Relaxed surfaces of ScAl2B6 (Pbam)

Miller indices refer to the conventional cell with roughly a = 8.8 Å, b = 11.1 Å, c = 3.3 Å. A slab's termination, or an adsorbate's site, needn't be the most stable one. Unless it was free, the lattice is the bulk crystal's, which may come from another functional.

A (131) slab (40 Al, 120 B and 20 Sc atoms), relaxed in r2SCAN:
180
Lattice="9.4111 0 0 3.5672 14.4846 0 0 0 26.7976" pbc="T T F"
B 5.537 5.143 7.642
Sc 6.698 7.423 7.801
B 7.098 9.981 7.811
Al 8.913 11.665 7.778
B 10.142 13.831 7.837
B 8.498 9.258 7.908
B 2.53 1.894 8.049
B 4.394 6.27 7.965
Al 6.02 3.062 8.115
Al 3.501 4.155 8.052
B 7.095 4.918 8.138
Al 0.554 1.017 8.344
Al 5.069 9.877 8.312
B 5.625 0.777 8.408
B 1.441 3.047 8.375
B 5.1 12.027 8.386
B 4.155 1.82 8.484
Al 2.458 6.728 8.649
B 6.716 11.498 8.585
B 11.799 13.93 8.569
Sc 6.732 14.002 8.573
B 11.227 8.843 8.738
Al 9.425 7.603 8.797
B 9.89 9.838 8.78
Sc 12.061 11.273 8.843
B 4.189 13.319 8.875
B 4.579 7.641 8.978
B 8.106 5.826 9.131
B 1.588 4.426 9.353
B 3.337 8.883 9.36
B 8.159 0.846 9.647
B 6.698 1.592 9.594
Sc 8.57 3.369 9.605
B 9.813 5.602 9.752
B 7.942 11.983 9.819
B 4.365 3.136 9.888
B 9.579 11.149 9.905
Al 9.82 13.485 9.867
B 5.933 7.972 10.048
Al 7.668 9.627 9.973
Sc 5.55 5.424 10.145
B 7.434 7.213 10.119
B 4.859 14.37 10.226
Al 2.198 2.169 10.321
B 3.167 4.337 10.29
B 6.026 2.942 10.448
Al 4.735 1.091 10.545
B 9.53 1.116 10.645
B 3.962 9.947 10.633
Al 12.36 13.446 10.739
B 7.735 13.355 10.823
Sc 5.57 11.936 10.866
B 10.071 6.804 11.027
B 5.604 9.385 11.046
B 10.794 11.762 10.978
B 6.361 14.401 10.99
Al 4.01 7.743 11.161
B 8.681 7.813 11.208
Sc 10.825 9.221 11.184
B 3.082 11.246 11.326
B 3.393 5.588 11.446
Al 8.217 5.622 11.416
B 6.893 3.82 11.61
Al 1.314 4.578 11.688
B 9.786 2.35 11.798
B 2.133 6.813 11.83
B 8.995 13.969 11.942
Sc 7.347 1.296 12.012
Al 8.62 11.451 12.017
B 10.483 13.197 12.021
B 8.592 3.536 12.191
B 6.796 9.961 12.168
B 3.121 1.155 12.25
Al 6.549 7.641 12.346
B 8.404 9.134 12.261
Sc 4.364 3.384 12.434
B 4.77 5.955 12.442
B 6.272 5.211 12.52
Al 0.975 0.158 12.648
B 3.686 12.334 12.592
B 1.948 2.352 12.66
B 4.811 0.884 12.808
Al 7.042 13.542 12.966
B 11.876 13.547 12.981
B 2.761 7.909 13.066
Sc 4.392 9.922 13.223
B 6.553 11.32 13.18
Al 11.178 11.381 13.16
B 8.896 4.775 13.433
B 4.456 7.394 13.435
B 9.61 9.737 13.362
B 5.169 12.355 13.364
Al 2.888 5.749 13.637
B 7.513 5.81 13.618
Sc 9.674 7.209 13.575
B 11.305 9.221 13.731
B 2.19 3.583 13.817
Al 7.024 3.588 13.831
B 5.687 1.762 13.989
B 8.551 0.294 14.138
Al 9.524 2.488 14.15
B 10.379 4.796 14.205
B 7.794 11.919 14.278
B 9.296 11.176 14.356
Sc 9.702 13.746 14.364
B 7.377 1.491 14.547
B 5.662 7.996 14.536
Al 7.517 9.489 14.451
B 7.27 7.17 14.63
B 5.474 13.594 14.607
Sc 3.152 1.35 14.785
B 3.582 3.934 14.777
Al 5.446 5.679 14.78
B 5.071 3.162 14.855
B 0.713 0.295 14.999
B 11.933 10.318 14.967
Al 3.341 12.552 15.11
B 7.173 13.31 15.187
Al 5.849 11.508 15.382
B 10.673 11.542 15.352
B 1.573 5.885 15.471
Sc 3.241 7.909 15.614
B 5.385 9.317 15.59
Al 10.056 9.387 15.637
B 7.705 2.729 15.808
B 3.272 5.368 15.82
B 8.462 7.746 15.752
B 3.995 10.326 15.771
Sc 8.496 5.194 15.931
B 6.331 3.775 15.975
Al 1.706 3.684 16.059
B 0.969 1.529 16.152
B 10.104 7.183 16.165
Al 5.764 1.555 16.253
B 8.04 14.189 16.349
Al 8.3 0.477 16.477
B 10.899 12.793 16.508
B 9.207 2.76 16.572
B 8.133 9.159 16.75
B 6.632 9.918 16.679
Sc 8.515 11.707 16.653
Al 6.397 7.503 16.825
Al 4.246 3.645 16.931
B 4.487 5.982 16.892
B 9.701 13.994 16.91
B 6.123 5.148 16.979
B 4.253 11.528 17.046
B 3.801 1.054 17.204
B 2.34 1.8 17.15
Sc 5.496 13.761 17.193
B 10.729 8.248 17.438
B 12.477 12.705 17.445
B 5.96 11.305 17.667
B 9.487 9.49 17.82
B 9.877 3.812 17.922
Sc 2.005 5.857 17.955
B 4.176 7.292 18.018
Al 4.641 9.527 18.001
B 2.839 8.288 18.06
Al 11.608 10.402 18.148
Sc 7.334 3.128 18.224
B 2.266 3.2 18.228
B 7.349 5.632 18.213
B 6.344 0.825 18.314
B 4.873 1.869 18.39
B 8.966 5.104 18.412
B 12.625 14.083 18.423
Al 0.534 1.628 18.454
Al 8.997 7.253 18.486
B 7.969 0.752 18.748
B 6.971 12.212 18.66
Al 10.565 12.976 18.745
Al 8.046 14.068 18.682
B 9.672 10.86 18.832
B 5.568 7.872 18.89
B 3.924 3.3 18.961
Al 5.153 5.466 19.02
B 6.968 7.15 18.986
Sc 7.367 9.707 18.997
B 8.529 11.987 19.155

A (211) slab (32 Al, 96 B and 16 Sc atoms), relaxed in r2SCAN with the first 54 atoms held:
144
Lattice="11.0517 0 0 2.0251 11.3536 0 0 0 25.2076" pbc="T T F"
Al 4.595 2.242 10.838
B 11.67 6.067 10.81
Sc 8.245 8.33 10.839
B 10.837 9.009 10.868
B 8.073 0.621 11.006
B 6.144 6.849 10.999
B 5.62 8.538 10.997
B 2.547 0.878 11.068
Al 9.513 5.608 11.174
B 2.271 2.627 11.273
Al 7.991 11.244 11.343
Al 3.987 7.093 11.532
B 7.682 4.355 11.601
Al 0.44 1.375 11.701
B 7.406 6.105 11.807
B 3.809 0.133 11.876
B 1.88 6.361 11.868
B 6.358 9.798 11.878
Al 5.357 4.741 12.037
B 12.193 9.327 12.006
Sc 3.733 10.007 12.036
B 9.335 0.915 12.064
B 3.286 3.58 12.298
B 3.067 5.265 12.533
B 2.156 8.012 12.483
B 9.121 3.941 12.627
Sc 11.746 4.198 12.581
B 12.412 10.934 12.565
Al 10.883 7.471 12.695
B 9.858 2.418 12.836
Al 10.121 10.241 12.768
B 4.861 1.093 12.93
Sc 7.233 2.16 12.882
B 8.592 6.778 12.898
B 7.796 9.699 12.98
B 4.642 2.778 13.165
Al 2.57 1.617 13.426
B 9.644 5.443 13.399
Sc 6.22 7.705 13.427
B 8.811 8.385 13.457
B 4.119 6.225 13.587
B 3.595 7.914 13.585
B 8.073 11.35 13.594
B 0.522 0.253 13.656
Al 7.488 4.983 13.762
B 11.297 2.003 13.862
Al 5.966 10.619 13.931
Al 1.962 6.468 14.12
B 5.657 3.731 14.189
Al 9.467 0.751 14.289
B 5.38 5.481 14.395
B 10.906 5.737 14.457
B 4.332 9.174 14.466
B 3.809 10.863 14.464
Al 2.841 1.723 7.591
Al 3.682 8.606 7.643
B 2.06 5.15 7.686
Al 0.834 0.1 7.754
B 2.86 3.779 7.791
B 8.807 2.345 7.935
Sc 11.348 3.382 7.856
B 1.491 8.007 7.927
B 11.785 10.9 7.998
Al 11.392 6.245 8.121
B 8.688 3.938 8.193
Al 7.89 0.452 8.266
B 2.536 6.714 8.257
B 10.01 1.216 8.421
Al 6.718 2.853 8.436
Sc 10.312 8.95 8.368
B 1.714 9.608 8.399
B 8.144 7.523 8.475
B 4.651 1.554 8.56
B 4.308 3.21 8.631
B 7.739 9.082 8.552
Al 6.007 7.785 8.75
Al 7.404 5.499 8.912
B 9.753 4.965 9.017
B 9.453 6.711 9.167
B 3.924 6.989 9.249
B 8.429 10.44 9.243
B 5.862 0.762 9.317
Sc 5.809 10.662 9.353
B 0.297 1.542 9.501
B 3.17 9.951 9.51
B 5.356 4.219 9.681
B 5.167 5.914 9.873
B 1.372 0.217 9.991
Sc 2.846 4.812 9.96
B 4.164 8.643 9.953
B 11.161 4.565 10.074
Al 1.821 7.99 10.127
Al 12.074 10.942 10.208
B 0.862 3.034 10.263
B 10.604 7.387 10.325
B 6.877 1.697 10.425
Sc 9.28 2.784 10.36
B 9.82 10.332 10.423
B 6.65 3.377 10.662
Sc 12.704 9.37 14.532
B 7.319 0.292 14.637
Al 3.341 4.141 14.583
B 10.181 8.707 14.557
B 1.274 2.989 14.784
B 1.059 4.667 15.037
B 11.186 7.38 15.029
Sc 9.726 3.586 15.074
B 10.417 10.319 15.1
B 7.077 3.301 15.234
Al 8.855 6.776 15.318
Al 8.057 9.553 15.349
B 7.808 1.785 15.411
Sc 5.113 1.521 15.528
B 6.554 6.149 15.518
B 2.773 0.446 15.553
B 5.753 9.053 15.598
B 2.562 2.122 15.752
Sc 4.123 7.073 16.009
B 6.771 7.75 16.042
B 7.595 4.819 16.091
B 2.071 5.625 16.179
B 1.546 7.298 16.196
B 5.99 10.755 16.244
B 11.578 10.974 16.274
Al 0.552 0.86 16.391
B 9.248 1.337 16.498
Al 5.436 4.381 16.465
B 3.575 3.193 16.62
Al 3.95 9.92 16.605
B 3.379 4.797 16.799
Al 7.462 0.108 16.93
B 2.301 8.626 16.885
B 1.844 10.189 16.925
Al 1.27 3.52 16.982
Al 11.079 5.898 17.039
B 8.985 5.154 17.116
B 8.24 8.045 17.097
Sc 10.712 8.744 17.076
B 7.416 10.854 17.088
B 10.346 2.403 17.244
B 10.234 3.995 17.529
B 9.237 6.797 17.47
B 8.42 9.691 17.491
Sc 8.053 3.027 17.592

A (011) slab (32 Al, 96 B and 16 Sc atoms), relaxed in r2SCAN with the first 53 atoms held:
144
Lattice="8.7965 0 0 0 11.5328 0 0 0 27.524" pbc="T T F"
Al 3.92 10.889 11.438
B 7.669 5.722 11.619
Al 1.243 11.502 11.623
B 4.593 6.081 11.728
B 1.78 6.34 11.807
B 6.178 6.593 11.883
B 0.194 6.851 11.962
Al 5.641 1.431 12.066
B 3.271 7.211 12.071
Al 8.318 2.044 12.252
Sc 2.836 2.426 12.368
B 6.526 8.267 12.39
B 8.333 8.422 12.438
B 3.546 8.831 12.562
B 5.25 9.383 12.729
Sc 5.961 4.255 12.922
B 0.463 9.792 12.853
B 2.271 9.947 12.9
Al 0.479 4.638 13.038
Al 3.155 5.25 13.224
B 5.526 11.003 13.22
B 8.602 11.363 13.329
B 2.618 0.089 13.407
B 7.017 0.341 13.484
B 4.204 0.6 13.562
B 1.127 0.959 13.671
Al 7.553 6.712 13.667
Al 4.877 7.325 13.853
B 6.669 2.015 13.991
B 4.861 2.17 14.038
Sc 1.563 7.708 13.969
B 0.852 2.58 14.162
B 7.944 3.131 14.329
B 3.935 3.54 14.454
B 2.127 3.696 14.501
Sc 7.234 9.536 14.523
Al 3.92 9.919 14.639
B 7.669 4.751 14.821
Al 1.243 10.531 14.825
B 4.593 5.111 14.93
B 1.78 5.37 15.008
B 6.178 5.622 15.085
B 0.194 5.881 15.163
Al 5.641 0.461 15.268
B 3.271 6.241 15.272
Al 8.318 1.073 15.453
Sc 2.836 1.456 15.569
B 6.526 7.296 15.592
B 8.333 7.452 15.639
B 3.546 7.861 15.763
B 5.25 8.413 15.93
B 0.463 8.822 16.054
B 2.271 8.977 16.101
Al 4.897 9.123 7.558
B 6.612 4.142 7.716
B 5.007 4.258 7.779
Sc 1.674 9.588 7.763
B 8.004 5.072 7.944
B 0.842 4.578 7.972
B 3.918 5.474 8.099
B 2.133 5.606 8.144
Sc 7.182 11.473 8.249
Al 3.944 0.292 8.268
Al 1.235 0.956 8.266
B 7.674 6.722 8.417
B 4.599 7.043 8.528
B 1.788 7.319 8.568
Al 5.632 2.395 8.668
B 6.187 7.562 8.684
B 0.19 7.853 8.68
Al 8.322 3.031 8.79
B 3.269 8.173 8.867
Sc 2.839 3.455 9.074
B 6.544 9.26 9.147
B 8.328 9.422 9.137
B 3.544 9.786 9.429
B 5.267 10.35 9.6
B 0.466 10.774 9.628
B 2.259 10.914 9.735
Sc 6.005 5.306 9.755
Al 0.459 5.74 9.78
B 5.524 0.445 10.05
Al 3.148 6.231 9.993
B 8.601 0.812 10.129
B 2.607 1.088 10.177
B 7.005 1.318 10.3
B 4.197 1.581 10.374
Al 7.575 7.728 10.409
B 1.126 1.935 10.466
Al 4.9 8.263 10.596
B 6.66 2.988 10.806
B 4.872 3.144 10.838
Sc 1.569 8.693 10.775
B 0.854 3.537 10.989
B 7.939 4.096 11.136
B 3.93 4.505 11.252
B 2.127 4.655 11.322
Sc 7.223 10.499 11.306
Sc 5.955 3.273 16.1
Al 0.488 3.668 16.253
Al 3.171 4.288 16.443
B 5.529 10.043 16.398
B 8.596 10.405 16.486
B 2.62 10.672 16.564
B 7.01 10.896 16.673
B 1.128 0.003 16.837
B 4.212 11.165 16.754
Al 7.551 5.754 16.882
B 6.674 1.049 17.173
B 4.86 1.198 17.243
Al 4.868 6.328 17.194
B 0.869 1.617 17.31
Sc 1.58 6.734 17.315
B 7.941 2.167 17.486
B 3.93 2.56 17.677
B 2.143 2.727 17.676
Sc 7.248 8.537 17.762
B 7.663 3.817 17.922
Al 3.921 8.914 17.913
Al 1.185 9.609 18.022
B 4.595 4.141 18.142
B 1.789 4.408 18.207
B 6.183 4.661 18.276
B 0.193 4.916 18.356
B 3.275 5.278 18.488
Al 5.767 11.108 18.607
Sc 2.821 0.45 18.796
B 6.534 6.365 18.772
B 8.334 6.495 18.845
B 3.555 6.932 18.939
B 5.25 7.465 19.097
Sc 6.1 2.378 19.201
B 0.498 7.858 19.235
Al 0.415 2.759 19.318
B 2.274 8.04 19.272
B 5.526 9.146 19.596
Al 3.162 3.391 19.701
B 2.655 9.728 19.707
B 4.218 10.196 19.711
B 8.633 9.431 19.766
B 7.038 9.768 19.85
Al 8.259 0.082 19.999
B 1.187 10.462 19.991
Al 7.502 4.826 20.08

A (011) slab (32 Al, 96 B and 16 Sc atoms), relaxed in r2SCAN with the first 54 atoms held:
144
Lattice="8.7965 0 0 0 11.5328 0 0 0 27.5896" pbc="T T F"
B 7.669 5.722 11.503
Al 1.243 11.502 11.507
B 4.593 6.081 11.612
B 1.78 6.34 11.691
B 6.178 6.593 11.767
B 0.194 6.851 11.846
Al 5.641 1.431 11.95
B 3.271 7.211 11.955
Al 8.318 2.044 12.136
Sc 2.836 2.426 12.252
B 6.526 8.267 12.274
B 8.333 8.422 12.322
B 3.546 8.831 12.446
B 5.25 9.383 12.613
B 0.463 9.792 12.737
Sc 5.961 4.255 12.806
B 2.271 9.947 12.784
Al 0.479 4.638 12.922
Al 3.155 5.25 13.108
B 5.526 11.003 13.104
B 8.602 11.363 13.213
B 2.618 0.089 13.291
B 7.017 0.341 13.368
B 4.204 0.6 13.446
B 1.127 0.959 13.555
Al 7.553 6.712 13.551
Al 4.877 7.325 13.737
B 6.669 2.015 13.875
B 4.861 2.17 13.922
Sc 1.563 7.708 13.853
B 0.852 2.58 14.046
B 7.944 3.131 14.213
B 3.935 3.54 14.338
B 2.127 3.696 14.385
Sc 7.234 9.536 14.407
Al 3.92 9.919 14.523
B 7.669 4.751 14.705
Al 1.243 10.531 14.709
B 4.593 5.111 14.814
B 1.78 5.37 14.892
B 6.178 5.622 14.969
B 0.194 5.881 15.047
Al 5.641 0.461 15.152
B 3.271 6.241 15.156
Al 8.318 1.073 15.337
Sc 2.836 1.456 15.453
B 6.526 7.296 15.476
B 8.333 7.452 15.523
B 3.546 7.861 15.647
B 5.25 8.413 15.814
B 0.463 8.822 15.938
Sc 5.961 3.285 16.008
B 2.271 8.977 15.985
Al 0.479 3.667 16.124
B 6.613 4.119 7.598
B 5.019 4.287 7.641
Sc 1.61 9.571 7.688
B 7.995 5.068 7.832
B 0.832 4.572 7.854
B 3.905 5.454 7.996
B 2.125 5.586 8.035
Al 3.943 0.284 8.2
Al 1.216 0.95 8.152
Sc 7.216 11.467 8.169
B 7.66 6.711 8.322
B 4.597 7.039 8.426
B 1.783 7.305 8.459
Al 5.636 2.411 8.584
B 6.174 7.569 8.585
B 0.187 7.834 8.579
Al 8.323 3.038 8.716
B 3.275 8.167 8.709
Sc 2.798 3.455 8.991
B 6.54 9.252 9.026
B 8.318 9.416 9.022
B 3.538 9.792 9.213
B 5.281 10.364 9.407
B 0.462 10.77 9.533
Sc 6.001 5.309 9.638
B 2.254 10.905 9.626
Al 0.465 5.742 9.663
B 5.534 0.444 9.942
Al 3.15 6.238 9.877
B 8.603 0.815 10.019
B 2.608 1.087 10.048
B 7.007 1.326 10.188
B 4.201 1.589 10.234
Al 7.563 7.728 10.294
Al 4.901 8.302 10.347
B 1.127 1.934 10.358
B 6.661 2.992 10.693
B 4.871 3.146 10.723
Sc 1.581 8.686 10.676
B 0.857 3.537 10.872
B 7.942 4.098 11.021
B 3.93 4.506 11.141
B 2.127 4.653 11.205
Sc 7.214 10.495 11.201
Al 3.941 10.856 11.288
Al 3.161 4.281 16.311
B 5.532 10.044 16.291
B 8.597 10.402 16.373
B 2.621 10.669 16.455
B 7.01 10.895 16.564
B 4.213 11.162 16.647
B 1.127 0.002 16.715
Al 7.567 5.754 16.756
Al 4.868 6.383 16.963
B 6.671 1.047 17.066
B 4.865 1.199 17.129
B 0.869 1.615 17.203
Sc 1.57 6.737 17.205
B 7.938 2.166 17.378
B 2.14 2.723 17.541
B 3.93 2.553 17.586
Sc 7.248 8.536 17.653
B 7.667 3.808 17.825
Al 3.907 8.933 17.799
Al 1.178 9.601 17.914
B 4.599 4.145 17.972
B 1.787 4.392 18.1
B 6.189 4.663 18.115
B 0.2 4.909 18.235
B 3.262 5.267 18.357
Al 5.763 11.097 18.496
B 6.545 6.36 18.643
Sc 2.809 0.434 18.685
B 8.339 6.481 18.754
B 3.544 6.916 18.84
B 5.256 7.457 19
Sc 6.081 2.387 19.112
B 0.496 7.847 19.139
Al 0.425 2.712 19.224
B 2.262 8.031 19.186
B 5.519 9.13 19.496
Al 3.117 3.35 19.618
B 2.649 9.715 19.609
B 4.217 10.188 19.604
B 8.626 9.419 19.667
B 7.028 9.752 19.748
Al 8.238 0.057 19.907
Al 4.91 5.409 19.938
B 1.177 10.449 19.891
Al 7.578 4.805 19.986

A (031) slab (40 Al, 120 B and 20 Sc atoms), relaxed in r2SCAN with the first 69 atoms held:
180
Lattice="8.7965 0 0 0 14.9174 0 0 0 27.7746" pbc="T T F"
B 0.852 2.745 11.563
Al 5.641 0.356 11.652
B 3.271 7.825 11.662
Al 3.155 5.559 11.862
B 5.526 13.007 11.853
B 7.944 3.171 11.951
Al 8.318 0.83 12.083
B 8.602 13.286 12.105
B 3.935 3.487 12.239
B 2.127 3.608 12.348
B 2.618 13.486 12.287
Sc 2.836 1.126 12.352
B 6.526 8.641 12.404
Sc 7.234 11.123 12.4
B 8.333 8.762 12.513
B 7.017 13.681 12.465
B 4.204 13.881 12.647
Al 3.92 11.419 12.669
B 3.546 9.078 12.801
Al 7.553 6.69 12.89
B 1.127 14.159 12.9
B 7.669 4.424 13.09
Al 1.243 11.893 13.1
B 5.25 9.504 13.189
B 4.593 4.702 13.343
Al 4.877 7.163 13.321
B 1.78 4.902 13.525
B 0.463 9.821 13.476
B 6.669 0.058 13.642
Sc 5.961 2.539 13.638
Sc 1.563 7.459 13.59
B 2.271 9.941 13.586
B 6.178 5.097 13.702
B 4.861 0.178 13.751
Al 0.479 2.835 13.907
B 0.194 5.297 13.884
B 0.852 0.494 14.038
B 3.271 5.575 14.137
Al 5.641 13.023 14.128
Al 3.155 3.309 14.337
B 5.526 10.757 14.328
B 7.944 0.92 14.426
B 8.602 11.035 14.58
Al 8.318 13.497 14.558
B 3.935 1.237 14.714
B 2.127 1.357 14.823
B 2.618 11.235 14.762
Sc 2.836 13.793 14.827
B 6.526 6.391 14.879
Sc 7.234 8.873 14.875
B 7.017 11.43 14.94
B 8.333 6.511 14.988
Al 3.92 9.169 15.144
B 4.204 11.63 15.122
B 3.546 6.828 15.276
Al 7.553 4.439 15.365
B 1.127 11.908 15.375
B 7.669 2.173 15.565
Al 1.243 9.642 15.575
B 5.25 7.254 15.664
B 4.593 2.451 15.818
Al 4.877 4.913 15.796
B 1.78 2.651 16
B 0.463 7.57 15.951
Sc 5.961 0.289 16.113
Sc 1.563 5.209 16.065
B 2.271 7.691 16.061
B 6.669 12.724 16.117
B 6.178 2.846 16.177
Sc 7.195 0.444 7.632
B 6.562 13.032 7.632
B 8.204 13.179 7.705
Al 3.962 0.864 7.86
Al 7.575 11.139 7.924
Al 1.224 1.391 8.047
B 3.576 13.448 8.038
Al 8.438 3.579 8.266
B 7.685 8.889 8.271
Al 4.803 11.638 8.267
B 5.243 13.942 8.255
B 0.468 14.256 8.483
B 4.625 9.167 8.589
B 2.277 14.349 8.634
B 6.601 4.695 8.742
B 1.771 9.355 8.748
Sc 1.614 11.945 8.669
Sc 5.994 7.092 8.752
Al 0.452 7.457 8.772
B 6.198 9.571 8.782
B 5.001 4.739 8.904
Al 5.713 2.676 9.016
Al 3.138 7.745 9.028
B 0.212 9.815 8.96
B 0.836 5.103 9.097
B 3.266 10.018 9.176
B 5.545 0.291 9.44
B 7.965 5.482 9.413
B 8.602 0.596 9.651
B 3.935 5.767 9.711
B 2.612 0.825 9.81
Sc 2.854 3.452 9.795
B 2.132 5.869 9.848
B 7.015 1.032 9.991
B 6.549 10.891 9.986
Sc 7.216 13.334 10.029
B 8.325 11.036 10.077
B 4.204 1.222 10.171
Al 3.95 13.653 10.247
B 3.537 11.311 10.34
B 1.127 1.507 10.386
Al 7.579 8.952 10.445
B 7.66 6.681 10.626
Al 1.235 14.15 10.61
B 5.253 11.73 10.739
Al 4.841 9.374 10.834
B 4.583 6.964 10.88
B 0.47 12.081 11.011
B 1.798 7.145 11.051
B 2.269 12.177 11.129
B 6.659 2.309 11.177
Sc 5.983 4.785 11.211
B 6.174 7.339 11.245
Sc 1.582 9.705 11.176
B 4.872 2.439 11.268
Al 0.43 5.009 11.306
B 0.208 7.539 11.41
B 4.861 12.825 16.234
Al 0.435 0.628 16.403
B 0.184 3.03 16.353
B 0.852 13.171 16.513
B 3.269 3.335 16.613
Al 5.629 10.762 16.63
Al 3.173 1.047 16.794
B 5.518 8.517 16.809
B 7.93 13.61 16.896
B 8.586 8.807 17.032
Al 8.329 11.23 17.005
B 2.621 9.005 17.206
Sc 2.806 11.545 17.224
B 3.921 13.877 17.165
B 2.142 14.024 17.261
B 6.512 4.125 17.361
Sc 7.209 6.524 17.407
B 6.996 9.176 17.421
B 8.339 4.228 17.491
B 4.199 9.398 17.587
Al 3.937 6.866 17.702
B 3.54 4.587 17.787
B 1.13 9.683 17.803
Al 1.229 7.352 18.011
B 7.666 14.906 18.057
Al 7.519 2.281 18.217
B 5.254 5.012 18.162
B 4.605 0.186 18.286
Al 4.835 2.599 18.445
B 0.481 5.289 18.439
B 1.795 0.444 18.465
B 6.164 0.647 18.496
Sc 1.618 2.928 18.504
B 0.221 0.865 18.631
B 2.233 5.429 18.555
B 6.677 10.529 18.598
Sc 6.029 12.939 18.606
B 4.85 10.631 18.76
B 3.289 1.116 18.961
B 0.831 10.942 18.975
Al 0.394 13.238 18.976
B 7.97 11.436 19.195
B 5.52 6.395 19.272
Al 3.159 13.764 19.329
B 8.61 6.594 19.49
Al 5.659 8.649 19.46
B 3.789 11.713 19.519
Al 8.338 8.924 19.566
B 2.153 11.842 19.587
B 2.587 6.857 19.667
B 7.041 7.068 19.709
Sc 2.747 9.323 19.724
B 4.165 7.233 19.851
B 1.097 7.538 20.107

A (201) slab (32 Al, 96 B and 16 Sc atoms), relaxed in r2SCAN:
144
Lattice="11.037 0 0 0 11.0517 0 0 0 25.4635" pbc="T T F"
B 4.567 4.784 7.737
Al 9.265 4.844 7.665
B 0.951 10.31 7.737
Al 7.291 10.37 7.665
Al 6.896 1.843 7.902
B 3.012 4.49 7.866
Al 9.66 7.369 7.902
B 2.507 10.016 7.866
Al 2.034 1.053 8.13
B 7.454 3.941 8.141
Al 3.485 6.579 8.13
B 9.102 9.467 8.141
B 5.82 3.763 8.29
B 10.736 9.289 8.29
Sc 10.073 0.658 8.478
B 10.314 3.274 8.523
Sc 6.483 6.184 8.478
B 6.242 8.8 8.523
B 2.31 3.168 8.584
B 3.208 8.694 8.584
B 8.696 2.913 8.828
B 7.86 8.439 8.828
B 0.694 2.614 9.009
B 4.824 8.14 9.009
Sc 0.877 5.214 9.106
Sc 4.641 10.74 9.106
B 5.211 2.34 9.29
B 0.308 7.866 9.29
B 3.539 2.114 9.398
B 1.98 7.64 9.398
B 8.139 1.627 9.837
Al 4.148 4.39 9.824
B 8.416 7.153 9.837
Al 1.37 9.916 9.824
B 6.406 1.332 10.058
B 10.149 6.858 10.058
B 0.89 1.231 10.178
B 4.629 6.757 10.178
Al 7.051 3.741 10.349
Al 9.504 9.266 10.349
B 2.63 0.96 10.353
B 2.888 6.486 10.353
B 9.046 0.446 10.749
B 7.51 5.971 10.749
Al 1.979 3.051 10.794
Al 3.539 8.577 10.794
B 10.753 0.232 10.941
B 5.803 5.758 10.941
Sc 10.07 2.79 11.013
Sc 6.485 8.316 11.013
B 10.304 5.428 11.104
B 6.252 10.954 11.104
B 2.344 5.202 11.269
B 3.175 10.728 11.269
B 8.684 4.922 11.519
B 7.871 10.448 11.519
B 0.7 4.683 11.666
B 4.819 10.209 11.666
Sc 4.577 1.789 11.755
Sc 0.942 7.315 11.755
B 5.232 4.379 11.94
B 0.287 9.904 11.94
Al 7.504 1.54 11.978
Al 9.051 7.066 11.978
B 3.533 4.146 12.08
B 1.985 9.672 12.08
Al 1.386 0.937 12.447
Al 4.133 6.463 12.447
B 8.145 3.665 12.491
B 8.411 9.191 12.491
B 6.391 3.369 12.696
B 10.165 8.895 12.696
B 0.872 3.256 12.768
B 4.646 8.782 12.768
Al 9.651 0.162 13.017
B 2.626 2.96 12.973
Al 6.904 5.688 13.017
B 2.892 8.485 12.973
B 9.052 2.479 13.383
B 7.504 8.005 13.383
B 10.75 2.246 13.524
Al 1.986 5.085 13.486
B 5.805 7.772 13.524
Al 3.533 10.611 13.486
Sc 10.095 4.836 13.709
Sc 6.46 10.362 13.709
B 6.218 1.942 13.798
B 10.337 7.468 13.798
B 3.165 1.703 13.944
B 2.353 7.229 13.944
B 7.862 1.422 14.194
B 8.693 6.948 14.194
B 4.785 1.197 14.36
B 0.733 6.723 14.36
B 0.284 0.867 14.522
Sc 4.552 3.834 14.45
B 5.234 6.393 14.522
Sc 0.967 9.36 14.45
B 1.991 0.653 14.714
Al 7.498 3.573 14.669
B 3.527 6.179 14.714
Al 9.058 9.099 14.669
B 8.407 0.139 15.11
Al 1.533 2.884 15.115
B 8.149 5.665 15.11
Al 3.986 8.41 15.115
B 6.408 5.394 15.286
B 10.147 10.92 15.286
B 0.888 5.292 15.405
B 4.631 10.818 15.405
Al 9.667 2.235 15.64
B 2.621 4.998 15.626
Al 6.889 7.761 15.64
B 2.898 10.523 15.626
B 9.057 4.51 16.066
B 7.498 10.036 16.066
B 10.729 4.285 16.173
B 5.826 9.811 16.173
Sc 6.396 1.411 16.358
Sc 10.16 6.937 16.358
B 6.213 4.011 16.454
B 10.343 9.537 16.454
B 3.177 3.712 16.635
B 2.341 9.238 16.635
B 4.795 3.351 16.941
B 7.829 3.457 16.88
B 0.723 8.877 16.941
B 8.727 8.983 16.88
Sc 0.964 0.441 16.986
Sc 4.554 5.967 16.986
B 0.301 2.862 17.173
B 5.217 8.388 17.173
Al 9.003 0.046 17.334
B 1.935 2.684 17.322
Al 7.552 5.572 17.334
B 3.583 8.21 17.322
B 8.53 2.134 17.598
Al 1.377 4.782 17.562
B 8.025 7.66 17.598
Al 4.141 10.308 17.562
B 10.086 1.841 17.726
B 6.47 7.367 17.726
Al 3.746 1.781 17.798
Al 1.772 7.306 17.798
